Relaxed crystal structures

CaIn2S4 (Fd-3m), relaxed in r2SCAN:
{"group": "Fd-3m", "origin": 2, "cell": {"a": 11.162}, "sites": [["Ca", "8a", 0.125, 0.125, 0.125], ["In", "16d", 0.5, 0.5, 0.5], ["S", "32e", 0.2632, 0.2632, 0.2632]]}

Ca2ZrS4 (Imma), relaxed in r2SCAN:
{"group": "Imma", "cell": {"a": 7.988, "b": 7.765, "c": 11.68}, "sites": [["Zr", "4a", 0, 0, 0], ["Ca", "4d", 0.25, 0.25, 0.75], ["Ca", "4e", 0, 0.25, 0.3672], ["S", "8h", 0, 0.9939, 0.2172], ["S", "8i", 0.2208, 0.25, -0.0056]]}

CaLu2S4 (Imma), relaxed in r2SCAN:
{"group": "Imma", "cell": {"a": 7.842, "b": 7.883, "c": 10.875}, "sites": [["Lu", "4a", 0, 0, 0], ["Lu", "4d", 0.25, 0.25, 0.75], ["Ca", "4b", 0, 0, 0.5], ["S", "8h", 0, 0.9811, 0.2442], ["S", "8i", 0.2386, 0.25, 0.997]]}

CaSc2S4 (Fd-3m), relaxed in r2SCAN:
{"group": "Fd-3m", "origin": 2, "cell": {"a": 11.018}, "sites": [["Ca", "8a", 0.125, 0.125, 0.125], ["Sc", "16d", 0.5, 0.5, 0.5], ["S", "32e", 0.2643, 0.2643, 0.2643]]}

Ca2Zr3S8 (R-3m), relaxed in r2SCAN:
{"group": "R-3m", "cell": {"a": 7.49, "c": 19.6}, "sites": [["Ca", "6c", 0, 0, 0.1612], ["Zr", "9e", 0.5, 0, 0], ["S", "6c", 0, 0, 0.4057], ["S", "18h", 0.8267, 0.1733, 0.0736]]}

Ca2Zr3S8 (R-3m), relaxed in PBEsol:
{"group": "R-3m", "cell": {"a": 7.393, "c": 19.406}, "sites": [["Ca", "6c", 0, 0, 0.1628], ["Zr", "9e", 0.5, 0, 0], ["S", "6c", 0, 0, 0.4067], ["S", "18h", 0.8283, 0.1717, 0.0737]]}

CaZrS3 (R-3), relaxed in r2SCAN:
{"group": "R-3", "cell": {"a": 6.685, "c": 18.581}, "sites": [["Ca", "6c", 0, 0, 0.3562], ["Zr", "6c", 0, 0, 0.1573], ["S", "18f", 0.3204, 0.0373, 0.2465]]}

Ca5Y2S8 (Immm), relaxed in r2SCAN:
{"group": "Immm", "cell": {"a": 7.961, "b": 8.016, "c": 11.382}, "sites": [["Y", "2a", 0, 0, 0], ["Y", "2b", 0, 0.5, 0.5], ["Ca", "2d", 0.5, 0, 0.5], ["Ca", "8k", 0.25, 0.25, 0.25], ["S", "8n", 0.2478, 0.2379, 0], ["S", "4i", 0, 0, 0.2388], ["S", "4j", 0.5, 0, 0.2455]]}

CaSnS3 (R-3), relaxed in PBEsol:
{"group": "R-3", "cell": {"a": 6.655, "c": 18.411}, "sites": [["Ca", "6c", 0, 0, 0.3581], ["Sn", "6c", 0, 0, 0.1571], ["S", "18f", 0.3145, 0.0316, 0.2464]]}

Ca5Sn2S8 (Immm), relaxed in r2SCAN:
{"group": "Immm", "cell": {"a": 8.081, "b": 8.033, "c": 11.401}, "sites": [["Sn", "2a", 0, 0, 0], ["Sn", "2b", 0, 0.5, 0.5], ["Ca", "2d", 0.5, 0, 0.5], ["Ca", "8k", 0.25, 0.25, 0.25], ["S", "8n", 0.2251, 0.2308, 0], ["S", "4i", 0, 0, 0.229], ["S", "4j", 0.5, 0, 0.2534]]}
